Relaxed structures: MgAgCl3

Biaxial strain was applied to MgAgCl3 in the (0001) plane. Positive strain is tensile. Indices refer to the conventional cell of the ordered crystal (R-3). The atoms and the rest of the lattice relaxed, so that the only stress is the imposed one.

MgAgCl3 (R-3), relaxed in LDA (our DFT code):
{"group": "R-3", "cell": {"a": 6.401, "c": 17.31}, "sites": [["Ag", "6c", 0, 0, 0.1311], ["Cl", "18f", 0.0094, 0.374, 0.9187], ["Mg", "6c", 0, 0, 0.3383]]}

MgAgCl3 (R-3), relaxed in r2SCAN+D3(BJ)-ATM (our DFT code):
{"group": "R-3", "cell": {"a": 6.499, "c": 18.015}, "sites": [["Ag", "6c", 0, 0, 0.1362], ["Cl", "18f", 0.0076, 0.3736, 0.9211], ["Mg", "6c", 0, 0, 0.3378]]}

MgAgCl3 (R-3), +1.5% biaxial strain in the (0001) plane, relaxed in r2SCAN (our DFT code):
{"group": "R-3", "cell": {"a": 6.62, "c": 17.834}, "sites": [["Ag", "6c", 0, 0, 0.1316], ["Cl", "18f", 0.009, 0.3753, 0.9209], ["Mg", "6c", 0, 0, 0.3383]]}

MgAgCl3 (R-3), +1.5% biaxial strain in the (0001) plane, relaxed in PBEsol (VASP):
{"group": "R-3", "cell": {"a": 6.581, "c": 17.347}, "sites": [["Ag", "6c", 0, 0, 0.1207], ["Cl", "18f", 0.0095, 0.3759, 0.9189], ["Mg", "6c", 0, 0, 0.338]]}

MgAgCl3 (R-3), +1.5% biaxial strain in the (0001) plane, relaxed in r2SCAN+D3(BJ)-ATM (our DFT code):
{"group": "R-3", "cell": {"a": 6.597, "c": 17.656}, "sites": [["Ag", "6c", 0, 0, 0.1303], ["Cl", "18f", 0.0086, 0.3757, 0.9203], ["Mg", "6c", 0, 0, 0.3383]]}

MgAgCl3 (R-3), +1.5% biaxial strain in the (0001) plane, relaxed in PBEsol+D3(BJ) (SIESTA) (doubtful: it relaxed to a cell whose proportions differ from the given one's by over 8%):
{"group": "R-3", "cell": {"a": 6.602, "c": 16.314}, "sites": [["Ag", "6c", 0, 0, 0.0894], ["Cl", "18f", 0.0098, 0.3816, 0.9137], ["Mg", "6c", 0, 0, 0.3382]]}

MgAgCl3 (R-3), +3% biaxial strain in the (0001) plane, relaxed in r2SCAN (our DFT code) (doubtful: two programs disagree under PBEsol):
{"group": "R-3", "cell": {"a": 6.717, "c": 17.486}, "sites": [["Ag", "6c", 0, 0, 0.0895], ["Cl", "18f", 0.006, 0.6273, 0.9197], ["Mg", "6c", 0, 0, 0.3362]]}

MgAgCl3 (R-3), +3% biaxial strain in the (0001) plane, relaxed in PBEsol (VASP) (doubtful: two programs disagree under PBEsol):
{"group": "R-3", "cell": {"a": 6.678, "c": 17.4}, "sites": [["Ag", "6c", 0, 0, 0.084], ["Cl", "18f", 0.0052, 0.3747, 0.9197], ["Mg", "6c", 0, 0, 0.3357]]}

MgAgCl3 (R-3), +3% biaxial strain in the (0001) plane, relaxed in r2SCAN+D3(BJ)-ATM (our DFT code) (doubtful: the cell's symmetry or starting geometry may have kept it from a lower structure):
{"group": "R-3", "cell": {"a": 6.694, "c": 17.156}, "sites": [["Ag", "6c", 0, 0, 0.0933], ["Cl", "18f", 0.0069, 0.6274, 0.9184], ["Mg", "6c", 0, 0, 0.3368]]}

MgAgCl3 (R-3), +3% biaxial strain in the (0001) plane, relaxed in PBEsol+D3(BJ) (SIESTA):
{"group": "R-3", "cell": {"a": 6.7, "c": 16.035}, "sites": [["Ag", "6c", 0, 0, 0.0912], ["Cl", "18f", 0.0112, 0.379, 0.9142], ["Mg", "6c", 0, 0, 0.3391]]}

MgAgCl3 (R-3), +4.5% biaxial strain in the (0001) plane, relaxed in r2SCAN (our DFT code):
{"group": "R-3", "cell": {"a": 6.815, "c": 17.249}, "sites": [["Ag", "6c", 0, 0, 0.089], ["Cl", "18f", 0.0067, 0.3762, 0.92], ["Mg", "6c", 0, 0, 0.3364]]}

MgAgCl3 (R-3), +4.5% biaxial strain in the (0001) plane, relaxed in PBEsol (VASP):
{"group": "R-3", "cell": {"a": 6.775, "c": 17.125}, "sites": [["Ag", "6c", 0, 0, 0.0849], ["Cl", "18f", 0.0059, 0.3719, 0.9201], ["Mg", "6c", 0, 0, 0.336]]}

MgAgCl3 (R-3), +4.5% biaxial strain in the (0001) plane, relaxed in LDA (our DFT code):
{"group": "R-3", "cell": {"a": 6.69, "c": 16.313}, "sites": [["Ag", "6c", 0, 0, 0.0885], ["Cl", "18f", 0.0083, 0.3726, 0.9173], ["Mg", "6c", 0, 0, 0.3373]]}

MgAgCl3 (R-3), +4.5% biaxial strain in the (0001) plane, relaxed in r2SCAN+D3(BJ)-ATM (our DFT code):
{"group": "R-3", "cell": {"a": 6.792, "c": 16.917}, "sites": [["Ag", "6c", 0, 0, 0.0918], ["Cl", "18f", 0.0076, 0.6305, 0.9187], ["Mg", "6c", 0, 0, 0.337]]}

MgAgCl3 (R-3), +4.5% biaxial strain in the (0001) plane, relaxed in PBEsol+D3(BJ) (SIESTA):
{"group": "R-3", "cell": {"a": 6.798, "c": 15.743}, "sites": [["Ag", "6c", 0, 0, 0.0926], ["Cl", "18f", 0.0122, 0.3762, 0.9146], ["Mg", "6c", 0, 0, 0.3397]]}

MgAgCl3 (R-3), +4.5% biaxial strain in the (0001) plane, other dimensions held, relaxed in r2SCAN (our DFT code):
{"group": "R-3", "cell": {"a": 6.815, "c": 18.179}, "sites": [["Ag", "6c", 0, 0, 0.0826], ["Cl", "18f", 0.0044, 0.3751, 0.9233], ["Mg", "6c", 0, 0, 0.3353]]}

MgAgCl3 (R-3), +4.5% biaxial strain in the (0001) plane, other dimensions held, relaxed in PBEsol (VASP):
{"group": "R-3", "cell": {"a": 6.775, "c": 17.721}, "sites": [["Ag", "6c", 0, 0, 0.0814], ["Cl", "18f", 0.0045, 0.3713, 0.9222], ["Mg", "6c", 0, 0, 0.3353]]}

MgAgCl3 (R-3), +4.5% biaxial strain in the (0001) plane, other dimensions held, relaxed in r2SCAN+D3(BJ)-ATM (our DFT code):
{"group": "R-3", "cell": {"a": 6.792, "c": 18.024}, "sites": [["Ag", "6c", 0, 0, 0.0842], ["Cl", "18f", 0.0047, 0.6287, 0.9224], ["Mg", "6c", 0, 0, 0.3355]]}

MgAgCl3 (R-3), +4.5% biaxial strain in the (0001) plane, other dimensions held, relaxed in PBEsol+D3(BJ) (SIESTA):
{"group": "R-3", "cell": {"a": 6.798, "c": 16.607}, "sites": [["Ag", "6c", 0, 0, 0.0877], ["Cl", "18f", 0.0091, 0.3754, 0.9167], ["Mg", "6c", 0, 0, 0.3377]]}
